Relaxed point defects in MgCa7Cu8N8 (I-4m2)

Each is one defect in a periodic cell, named by the atoms that it adds and removes. Nearby atoms may have rearranged, and its site needn't be the most stable one. Unless it was free, the lattice is the bulk crystal's, which may come from another functional.

One N vacancy (Ca28Cu32Mg4N31, charge +1), relaxed in r2SCAN:
95
Lattice="-7.3065 -7.3065 0 7.3065 -7.3065 0 0 0 13.265" pbc="T T T"
Ca -0.014 -10.984 0.034
Ca -3.658 -10.94 0.006
Mg 0.025 -7.306 0.014
Ca -3.659 -3.669 0.006
Ca -0.013 -3.629 0.033
N 5.63 -7.306 1.434
N -1.68 -7.306 1.489
N 1.755 -7.306 1.519
Cu 1.829 -9.187 1.633
Cu 5.473 -9.124 1.641
Cu -5.492 -8.932 1.587
Cu -5.492 -5.68 1.586
Cu 5.473 -5.489 1.642
Cu 1.831 -5.425 1.633
N 1.815 -11.094 1.659
N -1.846 -10.962 1.693
Cu -1.83 -9.129 1.656
Cu -1.83 -5.484 1.656
N -1.845 -3.65 1.693
N 1.816 -3.518 1.659
Ca 0.002 -10.976 3.324
Ca 0.03 -7.308 3.269
Ca 3.643 -7.305 3.321
Ca 7.263 -7.306 3.306
Ca 0.003 -3.633 3.325
Ca -3.665 -10.935 3.369
Ca -3.519 -7.306 3.419
Ca -3.666 -3.678 3.369
N -0.001 -12.797 4.963
Cu -5.47 -9.086 4.974
Cu -1.821 -9.124 5.005
N 0.005 -9.136 4.964
Cu 1.834 -9.114 4.983
Cu 5.469 -9.11 4.982
Cu -5.47 -5.526 4.974
Cu -1.821 -5.488 5.005
N 0.005 -5.475 4.964
Cu 1.834 -5.497 4.983
Cu 5.469 -5.501 4.983
N -0.001 -1.813 4.963
N -3.648 -9.218 5.146
N 3.652 -9.232 5.126
N -3.648 -5.395 5.147
N 3.652 -5.379 5.127
Mg -3.651 -10.955 6.631
Ca 0.006 -10.964 6.59
Ca 7.301 -7.306 6.648
Mg -3.651 -3.657 6.631
Ca 0.005 -3.647 6.589
Ca -3.645 -7.307 6.702
Ca 0.004 -7.306 6.651
Ca 3.644 -7.306 6.678
N -1.936 -10.959 8.097
N 1.944 -10.961 8.097
N -1.937 -3.654 8.097
N 1.944 -3.651 8.097
Cu -1.813 -12.777 8.28
Cu 1.812 -12.779 8.271
Cu -1.802 -9.141 8.288
Cu 1.809 -9.142 8.28
N -5.485 -7.306 8.322
N -1.813 -7.306 8.334
N 1.817 -7.307 8.325
N 5.476 -7.306 8.317
Cu -1.802 -5.471 8.288
Cu 1.809 -5.471 8.28
Cu -1.815 -1.835 8.28
Cu 1.813 -1.834 8.271
Ca 0.009 -10.962 9.942
Ca -3.655 -10.948 9.883
Ca -3.656 -3.662 9.883
Ca 0.008 -3.649 9.943
Ca -3.648 -7.306 9.957
Ca 0.005 -7.307 10.012
Ca 3.645 -7.306 9.953
Ca 0 0 9.965
Cu -1.835 -12.761 11.609
Cu -1.813 -9.16 11.628
Cu 1.818 -9.166 11.631
N -3.648 -9.125 11.608
N 3.646 -9.144 11.605
N -3.649 -5.485 11.608
Cu -1.813 -5.452 11.628
N 3.646 -5.467 11.605
Cu 1.818 -5.446 11.63
Cu -1.835 -1.851 11.609
N -0.011 -12.881 11.732
Cu -5.484 -9.104 11.677
Cu -5.484 -5.507 11.677
N -0.011 -1.731 11.734
N 0.003 -9.044 11.793
N 0.003 -5.569 11.791
Mg 7.133 -7.306 13.113
Ca -3.551 -7.306 13.207
Ca 3.635 -7.307 13.224

One N vacancy (Ca28Cu32Mg4N31, charge -1), loosely relaxed in r2SCAN:
95
Lattice="-7.3065 -7.3065 0 7.3065 -7.3065 0 0 0 13.265" pbc="T T T"
Ca -0.002 -10.964 0.046
Ca -3.661 -10.95 0.001
Mg 7.301 -7.307 0.004
Ca -3.663 -3.665 0.001
Ca -0.002 -3.651 0.045
N -5.599 -7.308 1.466
N -1.714 -7.307 1.456
N 1.709 -7.307 1.456
N 5.59 -7.307 1.458
Cu -1.849 -9.125 1.645
Cu 5.452 -9.127 1.65
Cu -1.848 -5.49 1.646
Cu 5.452 -5.488 1.65
N -1.837 -10.958 1.689
N 1.829 -10.962 1.696
Cu -5.46 -9.125 1.66
Cu 1.848 -9.126 1.652
Cu -5.462 -5.49 1.66
Cu 1.849 -5.489 1.652
N -1.837 -3.656 1.689
N 1.831 -3.654 1.695
Ca 7.304 -7.306 3.25
Ca -0.004 -10.962 3.331
Ca -3.648 -7.307 3.32
Ca 0.002 -7.307 3.256
Ca 3.654 -7.307 3.324
Ca -0.002 -3.652 3.332
Ca -3.65 -10.952 3.38
Ca -3.653 -3.664 3.379
N 0.005 -12.797 4.954
Cu -5.471 -9.086 5.001
Cu -1.828 -9.094 4.994
N 0.003 -9.133 4.966
Cu 1.837 -9.102 4.978
Cu 5.479 -9.094 4.981
Cu -5.471 -5.529 5.001
Cu -1.828 -5.52 4.994
N 0.004 -5.481 4.968
Cu 1.838 -5.513 4.979
Cu 5.479 -5.521 4.981
N 0.005 -1.816 4.953
N -3.648 -9.214 5.146
N 3.661 -9.224 5.118
N -3.648 -5.401 5.148
N 3.662 -5.391 5.119
Mg -3.621 -10.983 6.645
Ca 0.04 -10.975 6.605
Mg -3.622 -3.631 6.646
Ca 0.041 -3.639 6.606
Ca -7.303 -7.307 6.68
Ca -3.703 -7.308 6.697
Ca -0.015 -7.308 6.657
Ca 3.637 -7.307 6.7
N 2.034 -10.929 8.049
N 2.036 -3.684 8.05
N -1.899 -10.956 8.097
N -1.898 -3.659 8.096
Cu -1.732 -12.782 8.284
Cu 1.707 -12.764 8.343
Cu -1.803 -9.139 8.276
Cu 1.828 -9.131 8.259
N -1.904 -7.308 8.322
N 1.757 -7.307 8.339
N 5.45 -7.307 8.318
Cu -1.802 -5.476 8.276
Cu 1.83 -5.483 8.26
Cu -1.73 -1.832 8.284
Cu 1.708 -1.85 8.345
Ca -3.641 -10.968 9.852
Ca 0 -10.98 9.937
Ca -3.716 -7.309 9.949
Ca 3.635 -7.307 9.941
Ca -3.642 -3.643 9.852
Ca 0 -3.636 9.937
Ca -0.028 -7.308 10.001
Ca 7.299 -7.305 9.993
Cu -1.822 -12.756 11.619
Cu 1.811 -12.764 11.56
Cu -1.822 -9.163 11.606
Cu 1.817 -9.168 11.616
N -3.654 -9.128 11.598
N 3.649 -9.138 11.603
N -3.654 -5.486 11.596
Cu -1.822 -5.453 11.606
N 3.65 -5.473 11.601
Cu 1.817 -5.445 11.616
Cu -1.823 -1.856 11.619
Cu 1.811 -1.851 11.56
N -0.005 -12.892 11.818
N -0.002 -9.035 11.788
N -0.002 -5.581 11.787
N -0.005 -1.722 11.818
Ca -3.668 -7.307 13.214
Ca 3.651 -7.305 13.213
Mg -0.003 -7.307 13.259

One Ca vacancy (Ca27Cu32Mg4N32, charge -2), relaxed in r2SCAN:
95
Lattice="-7.3065 -7.3065 0 7.3065 -7.3065 0 0 0 13.265" pbc="T T T"
Mg -0.002 -7.245 0.038
Ca -0.001 -3.655 0.032
Mg -0.001 -0.063 0.037
N -5.582 -7.318 1.51
N -1.731 -7.297 1.509
N 1.725 -7.297 1.509
N 5.576 -7.318 1.509
Cu -1.841 -9.127 1.629
Cu 1.84 -9.127 1.631
Cu -5.466 -5.489 1.631
Cu 5.465 -5.488 1.627
N -1.823 -10.961 1.665
N 1.821 -10.961 1.663
Cu -5.456 -9.131 1.664
Cu 5.454 -9.131 1.66
Cu -1.853 -5.483 1.659
Cu 1.852 -5.484 1.664
N -1.838 -3.654 1.686
N 1.835 -3.654 1.687
Ca -0.001 -14.595 3.272
Ca -3.633 -10.959 3.348
Ca 0 -10.961 3.32
Ca 3.635 -10.963 3.347
Ca -3.652 -7.308 3.313
Ca 0 -7.325 3.271
Ca 3.657 -7.308 3.314
Ca -0.001 -3.654 3.32
N -0.001 -12.776 4.988
Cu -5.479 -9.098 4.967
Cu -1.834 -9.11 5.002
N -0.001 -9.144 4.985
Cu 1.832 -9.111 4.999
Cu 5.478 -9.1 4.969
Cu -5.474 -5.505 5.001
Cu -1.829 -5.518 4.97
N -0.001 -5.491 4.962
Cu 1.827 -5.517 4.967
Cu 5.473 -5.503 5.002
N -0.001 -1.817 4.961
N -3.664 -9.215 5.093
N 3.663 -9.216 5.091
N -3.644 -5.402 5.093
N 3.642 -5.4 5.094
Mg -3.582 -3.655 6.579
Ca 0 -3.654 6.59
Mg 3.58 -3.654 6.579
Ca -0.001 -10.958 6.702
Ca -3.657 -7.308 6.688
Ca 0 -7.314 6.668
Ca 3.653 -7.309 6.689
Ca 7.304 -7.304 6.668
N -2.101 -10.961 7.882
N 2.1 -10.962 7.878
N -1.895 -3.654 8.107
N 1.895 -3.655 8.108
Cu -1.863 -9.169 8.208
Cu 1.864 -9.17 8.208
Cu -5.445 -5.447 8.207
Cu 5.441 -5.446 8.208
N -5.503 -7.295 8.341
N -1.807 -7.321 8.337
N 1.805 -7.322 8.341
N 5.501 -7.294 8.34
Cu -1.805 -5.479 8.307
Cu 1.803 -5.48 8.308
Cu -1.8 -1.829 8.309
Cu 1.805 -1.83 8.307
Ca -3.543 -10.959 9.849
Ca 3.546 -10.96 9.845
Ca 0.003 -3.654 9.945
Ca 0.002 -14.506 10.037
Ca -0.001 -7.415 10.035
Ca -3.652 -7.31 9.956
Ca 3.654 -7.308 9.956
N -3.642 -9.148 11.589
N 3.639 -9.146 11.587
N -3.668 -5.466 11.585
N 3.665 -5.466 11.587
Cu -1.828 -5.443 11.581
Cu 1.826 -5.443 11.582
Cu -1.828 -1.864 11.582
Cu 1.826 -1.866 11.582
Cu -1.794 -12.811 11.683
Cu 1.791 -12.809 11.683
Cu -1.794 -9.112 11.684
Cu 1.791 -9.112 11.683
N -0.001 -5.527 11.741
N -0.001 -1.782 11.743
N -0.001 -13.044 11.988
N -0.001 -8.878 11.989
Ca -3.651 -10.959 13.248
Ca -0.002 -10.962 13.195
Ca 3.647 -10.96 13.248
Ca -3.657 -7.309 13.209
Ca 3.65 -7.307 13.209

One Mg vacancy (Ca28Cu32Mg3N32, charge -2), loosely relaxed in r2SCAN:
95
Lattice="-7.3065 -7.3065 0 7.3065 -7.3065 0 0 0 13.265" pbc="T T T"
Ca -0.004 -11.052 0.002
Ca -3.742 -7.305 0.002
Mg -0.001 -7.308 0.001
Ca 3.74 -7.306 0.003
Ca -3.653 -3.655 0.003
Ca 3.654 -3.655 0.004
Ca -0.003 -3.563 0.001
N -1.701 -7.308 1.454
N 1.699 -7.307 1.456
Cu -1.828 -9.132 1.615
Cu 1.828 -9.132 1.613
Cu -1.829 -5.483 1.615
Cu 1.828 -5.483 1.615
N -1.823 -10.966 1.661
N 1.821 -10.966 1.66
Cu -5.422 -9.111 1.715
Cu 5.421 -9.111 1.715
Cu -5.423 -5.504 1.712
Cu 5.42 -5.504 1.717
N -1.822 -3.649 1.661
N 1.821 -3.649 1.66
N -5.253 -7.308 1.911
N 5.252 -7.307 1.91
Ca -0.003 -7.307 3.228
Ca 7.303 -7.307 3.194
Ca 0 -10.964 3.29
Ca 0 -3.65 3.29
Ca -3.521 -7.307 3.392
Ca 3.532 -7.307 3.389
Ca -3.652 -3.654 3.362
Ca 3.655 -3.654 3.362
N 0 -12.804 4.952
Cu -5.471 -9.119 4.986
Cu -1.827 -9.132 5.016
N -0.001 -9.128 4.96
Cu 1.826 -9.131 5.019
Cu 5.47 -9.118 4.986
Cu -5.47 -5.496 4.987
Cu -1.827 -5.482 5.018
N 0 -5.485 4.96
Cu 1.826 -5.483 5.018
Cu 5.471 -5.496 4.986
N 0 -1.809 4.952
N -3.647 -9.242 5.171
N 3.646 -9.24 5.17
N -3.647 -5.373 5.171
N 3.647 -5.374 5.171
Ca -0.002 -10.983 6.566
Ca -0.003 -7.306 6.645
Ca 7.303 -7.306 6.643
Mg -3.655 -3.654 6.622
Mg 3.653 -3.655 6.623
Ca -0.003 -3.632 6.568
Ca -3.675 -7.307 6.694
Ca 3.675 -7.307 6.697
N -1.948 -10.955 8.064
N 1.947 -10.955 8.065
N -1.95 -3.659 8.064
N 1.948 -3.659 8.063
Cu 1.829 -9.136 8.247
Cu 1.829 -5.479 8.246
Cu -1.818 -12.777 8.278
Cu 1.818 -12.777 8.274
Cu -1.829 -9.135 8.251
N -5.499 -7.307 8.337
N -1.821 -7.307 8.327
N 1.818 -7.308 8.328
N 5.496 -7.307 8.337
Cu -1.831 -5.478 8.25
Cu -1.819 -1.837 8.277
Cu 1.817 -1.837 8.276
Ca -3.651 -10.96 9.885
Ca 0.003 -10.842 9.87
Ca 0.002 -3.78 9.867
Ca -3.651 -3.653 9.886
Ca -3.655 -7.307 9.985
Ca 0 -7.305 10.033
Ca 3.656 -7.307 9.984
Ca 7.305 -7.305 10.069
N -0.001 -12.57 11.367
N -0.001 -2.045 11.365
Cu -1.807 -12.717 11.544
Cu 1.806 -12.718 11.547
Cu -1.807 -1.896 11.546
Cu 1.806 -1.897 11.547
N -3.658 -9.141 11.602
Cu -1.823 -9.146 11.647
N 3.657 -9.14 11.601
N -3.658 -5.472 11.6
Cu -1.823 -5.469 11.648
Cu 1.823 -5.469 11.649
N 3.657 -5.473 11.601
Cu 1.823 -9.145 11.65
N 0 -9.004 11.813
N 0 -5.61 11.814

One interstitial N atom (Ca28Cu32Mg4N33, charge +1), loosely relaxed in r2SCAN:
97
Lattice="-7.3065 -7.3065 0 7.3065 -7.3065 0 0 0 13.265" pbc="T T T"
Ca 0.023 -10.981 0.028
N -5.948 -7.611 1.056
N 1.712 -7.293 1.424
N 5.606 -7.299 1.423
Cu 1.582 -2.051 1.36
N -1.701 -7.312 1.489
Cu -1.814 -12.794 1.635
Cu -1.813 -9.133 1.626
Cu -1.829 -5.483 1.643
Cu 1.847 -5.518 1.621
Cu -1.801 -1.813 1.623
N -1.816 -10.968 1.678
N 1.824 -10.848 1.667
Cu 1.885 -9.062 1.667
N -1.82 -3.647 1.678
N 1.904 -3.738 1.757
Cu -5.216 -5.269 1.883
N -5.159 -7.059 1.997
Ca 0.01 -10.915 3.328
Ca -7.259 -7.312 3.261
Ca 0.051 -7.292 3.266
Ca 3.684 -7.274 3.333
Ca 0.02 -3.665 3.324
Ca -3.62 -10.937 3.388
Ca -3.572 -3.58 3.421
Ca -3.436 -7.277 3.48
N 0.043 -12.776 4.932
N 0.041 -1.81 4.935
Cu -1.79 -12.798 4.96
Cu -5.435 -9.094 5.01
N 0.039 -9.113 4.98
Cu 1.87 -9.087 5.005
Cu 5.517 -9.068 4.995
Cu -5.424 -5.462 4.953
Cu -1.789 -5.452 5.042
N 0.036 -5.468 4.976
Cu 1.866 -5.494 5.003
Cu -1.786 -9.126 5.058
N 3.692 -5.372 5.115
N -3.613 -9.215 5.17
N 3.695 -9.179 5.153
N -3.607 -5.328 5.198
Mg -3.63 -10.951 6.628
Ca 0.033 -10.966 6.589
Ca -7.282 -7.282 6.617
Ca 0.015 -7.292 6.648
Mg -3.631 -3.631 6.647
Ca 0.026 -3.628 6.59
Ca -3.646 -7.279 6.711
Ca 3.666 -7.277 6.673
N -1.924 -10.956 8.096
N 1.957 -10.954 8.101
N -1.919 -3.649 8.105
N 1.959 -3.648 8.091
Cu -1.805 -12.773 8.269
Cu 1.818 -12.773 8.283
Cu -1.808 -9.137 8.265
Cu 1.821 -9.134 8.27
N -5.474 -7.301 8.317
N -1.818 -7.304 8.334
N 1.826 -7.301 8.319
N 5.498 -7.301 8.294
Cu -1.803 -5.47 8.283
Cu 1.815 -5.468 8.272
Cu -1.811 -1.828 8.257
Cu 1.826 -1.827 8.258
Ca -0.003 -10.955 9.937
Ca -3.657 -10.941 9.886
Ca 3.657 -7.308 9.933
Ca -3.654 -3.664 9.885
Ca 0.005 -3.656 9.918
Ca 0.009 -0.011 9.937
Ca -3.656 -7.321 9.974
Ca 0 -7.328 10
Cu 1.808 -12.773 11.587
Cu -1.843 -12.746 11.556
Cu -1.836 -9.166 11.645
Cu 1.801 -9.164 11.592
N -3.669 -9.126 11.632
N 3.625 -9.135 11.575
N -3.67 -5.491 11.62
Cu -1.838 -5.476 11.592
Cu 1.806 -5.459 11.578
N 3.636 -5.484 11.572
Cu -1.858 -1.877 11.572
N -0.041 -1.783 11.641
N -0.024 -12.868 11.686
N -0.016 -5.613 11.737
Cu 1.801 -1.861 11.662
N -0.015 -9.054 11.78
Mg 7.081 -7.315 13.026
Mg -0.009 -7.324 13.244
Ca 3.636 -7.306 13.197
Ca -0.059 -3.73 13.243
Ca 3.658 -10.939 13.255
Ca -3.65 -7.291 13.262
Ca 3.674 -3.69 13.257

One interstitial N atom (Ca28Cu32Mg4N33, charge -1), loosely relaxed in r2SCAN:
97
Lattice="-7.3065 -7.3065 0 7.3065 -7.3065 0 0 0 13.265" pbc="T T T"
Ca 0.02 -10.99 0.044
Ca 3.639 -10.957 0.017
Ca -0.052 -3.711 0.006
Ca 3.668 -3.687 0.004
Ca -3.722 -7.314 0.059
N -5.932 -7.604 0.993
Cu 1.662 -2.051 1.303
N 1.706 -7.307 1.429
N 5.49 -7.282 1.418
N -1.648 -7.302 1.463
Cu -1.806 -9.117 1.628
Cu 5.471 -9.11 1.625
Cu -1.838 -5.483 1.641
Cu 1.86 -5.529 1.616
Cu 5.461 -5.474 1.647
N -1.807 -10.947 1.68
N 1.81 -10.858 1.659
Cu 1.872 -9.076 1.672
N -1.823 -3.641 1.683
N 1.908 -3.755 1.784
N -5.062 -7.089 2.031
Cu -5.23 -5.292 1.956
Ca -7.18 -7.315 3.117
Ca 0.049 -7.288 3.248
Ca 0.01 -10.924 3.326
Ca 3.694 -7.276 3.291
Ca 0.03 -3.652 3.308
Ca -3.615 -10.92 3.38
Ca -3.578 -3.582 3.416
Ca -3.423 -7.254 3.466
Cu -1.788 -12.804 4.947
N 0.042 -12.788 4.939
N 0.049 -1.795 4.914
Cu -5.426 -9.088 5.019
N 0.044 -9.107 4.989
Cu 1.876 -9.072 5.004
Cu 5.524 -9.058 4.982
Cu -5.421 -5.454 4.95
N 0.042 -5.466 4.982
Cu 1.872 -5.493 5
Cu -1.784 -9.116 5.056
Cu -1.784 -5.445 5.057
N 3.695 -5.365 5.125
N -3.606 -9.222 5.195
N 3.701 -9.174 5.161
N -3.602 -5.311 5.239
Mg -3.623 -10.953 6.623
Ca 0.041 -10.969 6.582
Ca -7.279 -7.281 6.594
Mg -3.626 -3.628 6.648
Ca 0.028 -3.615 6.575
Ca -3.64 -7.274 6.71
Ca 0.02 -7.29 6.653
Ca 3.671 -7.272 6.67
N -1.915 -10.955 8.092
N 1.961 -10.953 8.105
N -1.913 -3.647 8.108
N 1.96 -3.648 8.077
Cu -1.796 -12.773 8.267
Cu 1.816 -12.773 8.288
Cu -1.795 -9.136 8.274
Cu 1.821 -9.135 8.283
N -5.474 -7.3 8.318
N -1.82 -7.302 8.342
N 1.828 -7.299 8.321
N 5.498 -7.3 8.291
Cu -1.794 -5.468 8.286
Cu 1.812 -5.465 8.272
Cu -1.799 -1.827 8.261
Cu 1.824 -1.828 8.255
Ca -0.008 -10.959 9.943
Ca -3.66 -10.942 9.873
Ca 3.66 -7.311 9.934
Ca -3.65 -3.674 9.888
Ca 0.002 -3.651 9.929
Ca 0.006 -0.015 9.948
Ca -3.66 -7.326 9.993
Ca -0.002 -7.323 10.005
Cu 1.79 -12.768 11.587
Cu -1.855 -12.745 11.555
Cu -1.841 -9.177 11.632
Cu 1.793 -9.174 11.586
N 3.616 -9.154 11.562
N -3.671 -9.149 11.6
N -3.687 -5.491 11.624
Cu -1.855 -5.481 11.61
Cu 1.794 -5.452 11.582
N 3.622 -5.477 11.552
Cu -1.866 -1.891 11.564
N -0.054 -1.783 11.646
N -0.041 -12.874 11.688
N -0.029 -5.603 11.741
Cu 1.792 -1.883 11.664
N -0.02 -9.055 11.781
Mg 7.08 -7.327 13.088
Ca 3.606 -7.311 13.182
Mg -0.012 -7.325 13.258

One interstitial N atom (Ca28Cu32Mg4N33, charge -3), relaxed in r2SCAN:
97
Lattice="-7.3065 -7.3065 0 7.3065 -7.3065 0 0 0 13.265" pbc="T T T"
Ca -3.652 -10.944 0.034
Ca -0.045 -10.969 0.061
Ca -3.654 -7.216 0.081
Ca -3.653 -3.798 0.144
Ca 0.049 -3.662 0.06
N -5.837 -7.364 1.395
N -1.473 -7.364 1.396
N 1.801 -7.281 1.452
N 5.503 -7.282 1.455
Cu 1.715 -12.804 1.628
Cu -5.48 -9.122 1.644
Cu -1.827 -9.123 1.647
Cu 1.828 -9.103 1.635
Cu 5.478 -9.103 1.637
Cu -1.715 -5.498 1.63
N -1.878 -10.954 1.699
N 1.64 -10.898 1.696
N -3.653 -5.573 1.719
Cu 1.875 -5.473 1.657
Cu 5.432 -5.473 1.657
N -1.637 -3.592 1.69
N 1.882 -3.647 1.699
Ca 0.043 -7.302 3.212
Ca 7.264 -7.303 3.211
Ca -3.651 -7.217 3.24
Ca -3.653 -3.787 3.242
Ca -0.047 -10.977 3.314
Ca 3.654 -7.337 3.259
Ca 0.047 -3.671 3.313
Ca -3.652 -10.942 3.369
N -0.002 -12.805 4.996
Cu -5.464 -9.106 4.983
Cu -1.841 -9.105 4.983
N -0.002 -9.133 4.979
Cu 1.838 -9.128 4.956
Cu 5.471 -9.13 4.955
Cu -5.473 -5.513 5.03
Cu -1.831 -5.513 5.027
N 0.004 -5.497 4.999
Cu 1.837 -5.521 4.994
Cu 5.471 -5.521 4.995
N 0.005 -1.829 4.979
N 3.655 -9.248 5.145
N -3.652 -9.281 5.219
N -3.652 -5.378 5.238
N 3.654 -5.397 5.152
Ca -0.005 -10.963 6.585
Ca 0.003 -7.323 6.636
Mg -3.653 -3.663 6.613
Ca 0.003 -3.657 6.586
Mg 3.653 -3.667 6.642
Ca -0.003 -0.017 6.635
Ca -3.652 -7.324 6.677
Ca 3.654 -7.33 6.66
N -1.945 -10.967 8.102
N 1.94 -10.966 8.094
N -1.938 -3.659 8.097
N 1.947 -3.661 8.099
Cu -1.808 -12.786 8.28
Cu 1.794 -12.786 8.281
Cu -1.801 -9.148 8.289
Cu 1.804 -9.149 8.277
N -5.484 -7.315 8.325
N -1.819 -7.315 8.327
N 1.834 -7.314 8.315
N 5.475 -7.314 8.316
Cu -1.794 -5.479 8.283
Cu 1.809 -5.479 8.282
Cu -1.804 -1.843 8.277
Cu 1.802 -1.842 8.288
Ca -3.653 -10.953 9.894
Ca -3.653 -3.661 9.896
Ca 0 -10.962 9.957
Ca -3.652 -7.323 9.975
Ca 0.009 -7.322 10
Ca 3.655 -7.323 9.959
Ca -0.001 -3.655 9.958
Ca -0.007 -0.015 10
N -3.653 -5.489 11.514
Cu -1.826 -12.755 11.593
Cu 1.817 -12.76 11.585
Cu -1.823 -9.156 11.627
Cu 1.83 -9.205 11.636
N 3.653 -9.156 11.572
N -3.654 -9.14 11.593
Cu -1.817 -5.454 11.583
N 3.653 -5.474 11.578
Cu 1.826 -5.45 11.594
Cu -1.83 -1.898 11.635
Cu 1.823 -1.849 11.629
N -0.008 -12.886 11.72
N 0.007 -9.056 11.728
N 0.008 -5.581 11.724
N -0.008 -1.748 11.726
Ca 3.652 -7.326 13.208
Mg 0.075 -7.303 13.261
Mg 7.227 -7.303 13.261

One interstitial N atom (Ca28Cu32Mg4N33, charge -2, atomic moments summing to 0.7 μB), loosely relaxed in r2SCAN:
97
Lattice="-7.3065 -7.3065 0 7.3065 -7.3065 0 0 0 13.265" pbc="T T T"
Ca -0.048 -10.962 0.049
Ca -3.652 -10.943 0.019
Ca 0.05 -3.657 0.047
Ca -3.652 -7.222 0.058
Ca -3.652 -3.785 0.119
N -5.832 -7.355 1.399
N -1.475 -7.355 1.398
N 1.799 -7.285 1.459
N 5.507 -7.285 1.46
Cu 1.734 -12.805 1.624
Cu -5.478 -9.118 1.639
Cu -1.827 -9.118 1.64
Cu 1.835 -9.11 1.632
Cu 5.473 -9.111 1.633
Cu -1.733 -5.499 1.625
N -1.881 -10.952 1.698
N 1.641 -10.909 1.691
N -3.653 -5.577 1.729
Cu 1.887 -5.473 1.656
Cu 5.422 -5.473 1.656
N -1.639 -3.602 1.687
N 1.884 -3.645 1.697
Ca 0.046 -7.31 3.229
Ca 7.263 -7.308 3.23
Ca -0.046 -10.969 3.322
Ca 3.656 -7.339 3.274
Ca -3.652 -7.23 3.272
Ca -3.654 -3.778 3.268
Ca 0.049 -3.662 3.321
Ca -3.652 -10.941 3.38
N -0.004 -12.801 4.995
Cu -5.465 -9.107 4.99
Cu -1.841 -9.107 4.989
N -0.004 -9.135 4.984
Cu 1.836 -9.129 4.963
Cu 5.47 -9.13 4.962
Cu -5.475 -5.512 5.034
Cu -1.832 -5.511 5.031
N 0.002 -5.494 4.994
Cu 1.836 -5.519 4.996
Cu 5.469 -5.519 4.998
N 0.003 -1.829 4.984
N 3.653 -9.244 5.148
N -3.653 -9.276 5.219
N -3.654 -5.381 5.239
N 3.652 -5.399 5.155
Ca -0.006 -10.963 6.591
Ca 0.001 -7.321 6.635
Mg -3.654 -3.662 6.609
Ca 0.002 -3.658 6.59
Mg 3.653 -3.668 6.637
Ca -0.006 -0.015 6.635
Ca -3.653 -7.324 6.684
Ca 3.653 -7.33 6.665
N -1.944 -10.967 8.101
N 1.935 -10.966 8.097
N -1.936 -3.66 8.097
N 1.943 -3.661 8.1
Cu -1.813 -12.786 8.281
Cu 1.799 -12.786 8.276
Cu -1.802 -9.148 8.289
Cu 1.806 -9.149 8.274
N -5.493 -7.315 8.326
N -1.814 -7.315 8.326
N 1.827 -7.315 8.315
N 5.478 -7.315 8.316
Cu -1.798 -5.479 8.283
Cu 1.814 -5.48 8.279
Cu -1.805 -1.843 8.277
Cu 1.804 -1.841 8.284
Ca -3.651 -10.954 9.89
Ca -3.651 -3.66 9.893
Ca 0.004 -10.963 9.953
Ca -3.651 -7.322 9.967
Ca 0.01 -7.322 10
Ca 3.655 -7.327 9.952
Ca 0.003 -3.655 9.953
Ca -0.006 -0.014 10
N -3.653 -5.487 11.516
Cu -1.826 -12.757 11.592
Cu 1.817 -12.76 11.585
Cu -1.823 -9.155 11.624
Cu 1.83 -9.202 11.632
N 3.654 -9.158 11.573
N -3.653 -9.139 11.59
Cu -1.815 -5.454 11.581
Cu 1.827 -5.452 11.592
N 3.654 -5.476 11.574
Cu -1.829 -1.894 11.631
Cu 1.824 -1.846 11.625
N -0.008 -12.882 11.724
N 0.007 -9.058 11.725
N 0.009 -5.578 11.724
N -0.006 -1.751 11.725
Mg 0.076 -7.309 13.247
Ca 3.653 -7.325 13.204
Mg 7.229 -7.309 13.248
